Relaxed structures: P-3m1 CaZn2P2(0001) on P63/mmc WSe2(0001)

3 cells of CaZn2P2(0001) on 4 of WSe2(0001), with [01-10] along [11-20]; the film is strained by −4.9% and −4.9% in the plane and +2.9% along its normal. The learned potential PET-MAD placed the film on the substrate, for up to three pairs of terminations. DFT then relaxed up to 6 Å on each side of the interface, with the rest of the substrate held and the rest of the film rigid, and the same atoms of each slab alone.

The interface (12 Ca, 24 P, 32 Se, 16 W and 24 Zn atoms), relaxed in r2SCAN+rVV10:
108
Lattice="6.5986 0 0 -3.2993 5.7146 0 0 0 64.8" pbc="T T F"
Se 1.656 0.946 6.545
Se 4.955 0.946 6.545
Se 0.006 3.803 6.545
Se 3.306 3.803 6.545
W 0.004 1.898 8.209
W 3.303 1.898 8.209
W -1.646 4.755 8.209
W 1.653 4.755 8.209
Se 1.653 0.945 9.869
Se 4.953 0.945 9.869
Se 0.004 3.803 9.869
Se 3.303 3.803 9.869
Se 0 1.905 13.185
Se 3.299 1.905 13.185
Se -1.65 4.762 13.185
Se 1.65 4.762 13.185
W 1.65 0.952 14.851
W 4.949 0.952 14.851
W 0 3.81 14.851
W 3.299 3.81 14.851
Se 0 1.905 16.518
Se 3.299 1.905 16.518
Se -1.65 4.762 16.518
Se 1.65 4.762 16.518
Se 1.65 0.952 19.727
Se 4.949 0.952 19.727
Se 0 3.81 19.727
Se 3.299 3.81 19.727
W 0 1.905 21.393
W 3.299 1.905 21.393
W -1.65 4.762 21.393
W 1.65 4.762 21.393
Se 1.65 0.952 23.059
Se 4.949 0.952 23.059
Se 0 3.81 23.059
Se 3.299 3.81 23.059
Se 0.011 1.905 26.283
Se 3.309 1.916 26.288
Se -1.646 4.767 26.285
Se 1.651 4.769 26.286
W 0.002 3.811 27.948
W 1.665 0.955 27.951
W 4.957 0.959 27.951
W 3.301 3.821 27.954
Se 0.015 1.902 29.605
Se 3.316 1.923 29.624
Se -1.647 4.765 29.624
Se 1.643 4.768 29.621
Zn 0.691 0.367 32.629
Zn 3.979 2.263 32.551
Zn 0.703 4.181 32.607
P 2.891 0.362 33.128
P -0.419 2.28 33.103
P 2.902 4.169 33.125
Ca 5.089 0.369 35.016
Ca 1.795 2.272 35.017
Ca -1.507 4.17 35.029
P 0.693 0.366 36.849
P 3.992 2.269 36.853
P 0.694 4.175 36.85
Zn 2.893 0.366 37.616
Zn -0.407 2.27 37.616
Zn 2.893 4.175 37.616
Zn 0.695 0.364 39.383
Zn 3.994 2.269 39.383
Zn 0.695 4.174 39.383
P 2.894 0.364 40.158
P -0.405 2.269 40.158
P 2.894 4.174 40.158
Ca 5.093 0.365 41.992
Ca 1.794 2.27 41.992
Ca -1.506 4.175 41.992
P 0.693 0.366 43.828
P 3.993 2.271 43.828
P 0.693 4.176 43.828
Zn 2.893 0.366 44.601
Zn -0.407 2.27 44.601
Zn 2.893 4.175 44.601
Zn 0.695 0.364 46.368
Zn 3.994 2.269 46.368
Zn 0.695 4.174 46.368
P 2.894 0.364 47.143
P -0.405 2.269 47.143
P 2.894 4.174 47.143
Ca 5.093 0.365 48.977
Ca 1.794 2.27 48.977
Ca -1.506 4.175 48.977
P 0.693 0.366 50.813
P 3.993 2.271 50.813
P 0.693 4.176 50.813
Zn 2.893 0.366 51.586
Zn -0.407 2.27 51.586
Zn 2.893 4.175 51.586
Zn 0.695 0.364 53.353
Zn 3.994 2.269 53.353
Zn 0.695 4.174 53.353
P 2.893 0.364 54.121
P -0.406 2.269 54.121
P 2.893 4.174 54.121
Ca 5.093 0.364 55.939
Ca 1.794 2.269 55.939
Ca -1.506 4.174 55.939
P 0.693 0.363 57.89
P 3.992 2.268 57.89
P 0.693 4.173 57.89
Zn 2.892 0.362 58.327
Zn -0.407 2.267 58.327
Zn 2.892 4.172 58.327

The strained slab of P-3m1 CaZn2P2(0001) alone (12 Ca, 24 P and 24 Zn atoms), relaxed in r2SCAN+rVV10:
60
Lattice="6.5986 0 0 -3.2993 5.7146 0 0 0 40.32" pbc="T T F"
Zn 0.699 0.363 7.319
Zn 3.998 2.267 7.319
Zn 0.699 4.172 7.319
P 2.898 0.362 7.77
P -0.401 2.267 7.77
P 2.898 4.172 7.77
Ca 5.098 0.363 9.696
Ca 1.799 2.268 9.696
Ca -1.5 4.172 9.696
P 0.699 0.363 11.525
P 3.999 2.268 11.525
P 0.699 4.173 11.525
Zn 2.899 0.364 12.292
Zn -0.4 2.268 12.292
Zn 2.899 4.173 12.292
Zn 0.701 0.362 14.059
Zn 4.001 2.267 14.059
Zn 0.701 4.172 14.059
P 2.9 0.362 14.833
P -0.399 2.267 14.833
P 2.9 4.172 14.833
Ca 5.099 0.363 16.668
Ca 1.8 2.268 16.668
Ca -1.499 4.173 16.668
P 0.7 0.364 18.504
P 3.999 2.269 18.504
P 0.7 4.173 18.504
Zn 2.899 0.364 19.277
Zn -0.4 2.268 19.277
Zn 2.899 4.173 19.277
Zn 0.701 0.362 21.044
Zn 4.001 2.267 21.044
Zn 0.701 4.172 21.044
P 2.9 0.362 21.818
P -0.399 2.267 21.818
P 2.9 4.172 21.818
Ca 5.099 0.363 23.653
Ca 1.8 2.268 23.653
Ca -1.499 4.173 23.653
P 0.7 0.364 25.489
P 3.999 2.269 25.489
P 0.7 4.173 25.489
Zn 2.899 0.364 26.262
Zn -0.4 2.268 26.262
Zn 2.899 4.173 26.262
Zn 0.701 0.362 28.029
Zn 4.001 2.267 28.029
Zn 0.701 4.172 28.029
P 2.9 0.362 28.797
P -0.399 2.267 28.797
P 2.9 4.172 28.797
Ca 5.099 0.362 30.614
Ca 1.8 2.267 30.614
Ca -1.499 4.172 30.614
P 0.699 0.361 32.565
P 3.999 2.266 32.565
P 0.7 4.17 32.565
Zn 2.899 0.36 33.003
Zn -0.401 2.265 33.003
Zn 2.899 4.17 33.003
